Relaxed point defects in RuCd2Cl6 (Pnnm)

Each is one defect in a periodic cell, named by the atoms that it adds and removes. Nearby atoms may have rearranged, and its site needn't be the most stable one. Unless it was free, the lattice is the bulk crystal's, which may come from another functional.

One interstitial H atom (Cd16Cl48HRu8, charge +1), loosely relaxed in r2SCAN+rVV10:
73
Lattice="0 -12.1266 0 0 -6.0633 11.4623 -11.5019 -6.0633 0" pbc="T T T"
Cl -10.066 -16.219 0.003
Cl -7.139 -14.11 -0.001
Ru -5.751 -12.141 0.001
Cl -4.349 -10.177 -0.001
Cl -10.195 -10.122 0.001
Ru -5.879 -6.05 -0.001
Cl -4.423 -4.121 0.002
Cl -4.529 -7.002 1.725
Cl -4.416 -13.023 1.773
Cl -10.206 -12.942 1.78
Cl -1.293 -11.287 1.777
Cl -7.092 -11.245 1.762
Cl -10.067 -6.919 1.761
Cl -1.42 -5.212 1.771
Cd -8.682 -15.048 1.906
Cd -8.684 -9.157 1.911
Cd -2.842 -9.159 1.885
Cl -6.954 -5.02 1.872
Cd -2.855 -3.002 1.905
Cd -11.448 -18.219 3.845
Cd -5.759 -12.111 3.837
Cl -4.226 -9.954 3.948
Cl -7.307 -8.2 3.938
Cl -1.552 -8.216 3.938
Cd -5.707 -6.104 3.929
Cd -0.06 -6.039 3.862
Cl -4.186 -16.068 3.957
Cl -9.955 -16.031 3.95
Cl -7.271 -14.275 3.965
Cl -1.506 -14.295 3.97
Cl -9.988 -9.974 3.986
Cl -7.261 -17.142 5.738
Ru -2.865 -15.174 5.736
Ru -8.626 -15.146 5.727
Cl -9.989 -13.158 5.703
Cl -4.214 -13.176 5.686
Cl -7.261 -11.077 5.723
Cl -1.509 -11.098 5.685
Ru -8.627 -9.081 5.737
Ru -2.864 -9.111 5.722
Cl -9.989 -19.219 5.76
Cl -4.214 -7.115 5.775
Cl -1.509 -5.036 5.778
Cl -9.993 -16.036 7.475
Cl -4.231 -16.018 7.51
Cl -7.312 -14.262 7.527
Cl -1.561 -14.275 7.523
Cd -5.705 -12.171 7.531
Cl -9.961 -9.963 7.511
Cl -4.193 -10 7.498
Cl -7.277 -8.209 7.501
Cl -1.512 -8.233 7.493
Cd -5.757 -18.176 7.624
Cd -11.449 -12.156 7.617
Cd -0.06 -12.103 7.601
Cd -8.688 -21.116 9.559
Cd -8.687 -15.225 9.552
Cd -2.846 -15.224 9.574
Cl -6.953 -11.083 9.588
Cd -2.864 -9.071 9.558
Cl -4.421 -19.088 9.69
Cl -10.206 -19.006 9.683
Cl -1.296 -17.352 9.683
Cl -7.095 -17.313 9.7
Cl -4.527 -13.062 9.737
Cl -10.067 -12.984 9.701
Cl -1.423 -11.275 9.69
Cl -7.058 -14.213 11.461
Cl -1.383 -14.136 11.461
Ru -11.453 -12.145 11.46
H -7.453 -12.076 11.461
Ru -0.059 -12.114 11.461
Cl -1.35 -8.064 11.46

One interstitial H atom (Cd16Cl48HRu8, charge -1), loosely relaxed in r2SCAN+rVV10:
73
Lattice="0 -12.1266 0 0 -6.0633 11.4623 -11.5019 -6.0633 0" pbc="T T T"
Ru -11.446 -18.068 0
Cl -10.096 -16.073 0.002
Ru -5.732 -12.152 0
Cl -10.235 -10.206 0.002
Cl -4.466 -10.104 0.002
Cl -7.313 -8.457 0.001
Ru -6.13 -6.227 -0.001
Ru -0.047 -6.11 -0.001
Cl -3.773 -3.779 0.002
Cl -1.279 -1.772 -0.001
Cl -4.548 -6.854 1.697
Cl -10.183 -13.051 1.767
Cl -4.336 -12.888 1.807
Cl -7.146 -11.4 1.786
Cl -1.282 -11.09 1.769
Cl -10.223 -6.961 1.792
Cl -7.389 -5.371 1.813
Cl -1.331 -5.215 1.814
Cd -8.529 -15.149 1.87
Cd -8.732 -9.208 1.918
Cd -3.022 -8.993 1.876
Cd -2.652 -2.826 1.953
Cd -11.491 -18.076 3.829
Cd -0.009 -6.114 3.847
Cd -5.796 -6 3.796
Cl -9.977 -15.969 3.94
Cl -4.165 -16.013 3.907
Cd -5.751 -12.133 3.856
Cl -7.299 -8.256 3.935
Cl -1.583 -8.212 3.925
Cl -7.254 -14.305 3.985
Cl -10.016 -9.985 3.997
Cl -4.249 -9.969 3.976
Cl -1.474 -14.22 4.056
Cl -9.988 -19.209 5.719
Cl -7.288 -17.157 5.726
Ru -8.636 -15.158 5.736
Ru -2.898 -15.135 5.742
Cl -9.99 -13.147 5.744
Cl -7.289 -11.093 5.738
Cl -1.525 -11.068 5.73
Ru -8.635 -9.093 5.728
Ru -2.895 -9.073 5.718
Cl -4.267 -7.085 5.695
Cl -1.525 -5.002 5.733
Cl -4.271 -13.148 5.764
Cl -1.481 -8.152 7.408
Cl -10.025 -16.045 7.464
Cl -4.265 -16.023 7.48
Cl -7.315 -14.309 7.533
Cl -1.598 -14.266 7.539
Cl -9.989 -9.898 7.519
Cl -7.264 -8.235 7.483
Cd -5.747 -18.198 7.605
Cd -0.008 -12.184 7.617
Cd -11.491 -12.018 7.634
Cl -4.177 -9.938 7.55
Cd -5.798 -12.061 7.667
Cd -8.736 -15.274 9.547
Cd -2.654 -8.892 9.509
Cd -8.533 -21.219 9.595
Cd -3.035 -15.057 9.584
Cl -7.402 -11.448 9.649
Cl -1.335 -11.281 9.647
Cl -10.184 -19.117 9.698
Cl -4.34 -18.955 9.656
Cl -7.149 -17.466 9.675
Cl -1.285 -17.154 9.691
Cl -10.227 -13.027 9.672
Cl -4.553 -12.915 9.767
Cl -6.919 -20.306 11.461
Cl -1.444 -14.133 11.459
H -5.519 -10.872 11.455

One interstitial H atom (Cd16Cl48HRu8, atomic moments summing to 1 μB), loosely relaxed in r2SCAN+rVV10:
73
Lattice="0 -12.1266 0 0 -6.0633 11.4623 -11.5019 -6.0633 0" pbc="T T T"
Ru -5.704 -12.095 0.002
Cl -10.281 -10.035 0
H -11.374 -7.576 0.002
Ru -5.8 -6.12 0
Cl -1.245 -11.292 1.733
Cl -4.409 -12.988 1.808
Cl -10.12 -12.904 1.777
Cl -7.062 -11.221 1.768
Cl -4.45 -7 1.774
Cl -9.983 -6.813 1.83
Cl -1.388 -5.269 1.788
Cl -7.055 -5.147 1.789
Cd -8.534 -15.041 1.923
Cd -8.669 -9.128 1.875
Cd -2.81 -9.085 1.875
Cd -3.042 -3.183 1.935
Cd -11.499 -12.119 3.845
Cd -5.719 -12.092 3.85
Cd -5.79 -6.111 3.845
Cd -11.492 -18.215 3.853
Cl -9.937 -16.026 3.936
Cl -1.568 -14.283 3.911
Cl -4.16 -9.969 3.93
Cl -7.28 -8.262 3.941
Cl -4.259 -16.065 4.038
Cl -7.239 -14.266 4.008
Cl -9.998 -9.944 3.963
Cl -1.489 -8.238 3.962
Cl -9.976 -19.221 5.732
Cl -7.266 -17.159 5.744
Ru -8.627 -15.159 5.735
Ru -2.853 -15.158 5.741
Cl -9.977 -13.157 5.729
Cl -4.224 -13.167 5.748
Cl -7.266 -11.097 5.716
Cl -1.493 -11.092 5.725
Ru -8.625 -9.096 5.724
Ru -2.852 -9.095 5.721
Cl -4.223 -7.104 5.708
Cl -1.493 -5.028 5.74
Cl -4.265 -10 7.42
Cl -10 -16.006 7.496
Cl -4.167 -16.03 7.528
Cl -7.286 -14.323 7.52
Cl -1.495 -14.295 7.5
Cl -9.944 -9.952 7.523
Cl -7.243 -8.2 7.453
Cl -1.567 -8.215 7.548
Cd -11.494 -18.186 7.617
Cd -5.713 -18.159 7.607
Cd -5.784 -12.179 7.614
Cd -11.485 -12.15 7.61
Cd -8.532 -21.108 9.537
Cd -3.039 -9.247 9.519
Cd -8.669 -15.199 9.585
Cd -2.813 -15.152 9.583
Cl -9.984 -12.883 9.634
Cl -4.413 -19.051 9.653
Cl -10.114 -18.969 9.683
Cl -1.248 -17.354 9.726
Cl -7.056 -17.285 9.689
Cl -4.451 -13.063 9.689
Cl -1.392 -11.332 9.667
Cl -7.054 -11.214 9.668
Cl -9.933 -22.053 11.461
Cl -7.041 -20.117 11.461
Cl -4.309 -16.186 11.461
Cl -7.149 -14.187 11.46
Cl -1.277 -14.159 11.46
Ru -11.289 -12.085 11.46
Ru -0.009 -12.112 11.456
Cl -4.495 -10.244 11.457
Cl -1.824 -8.206 11.458
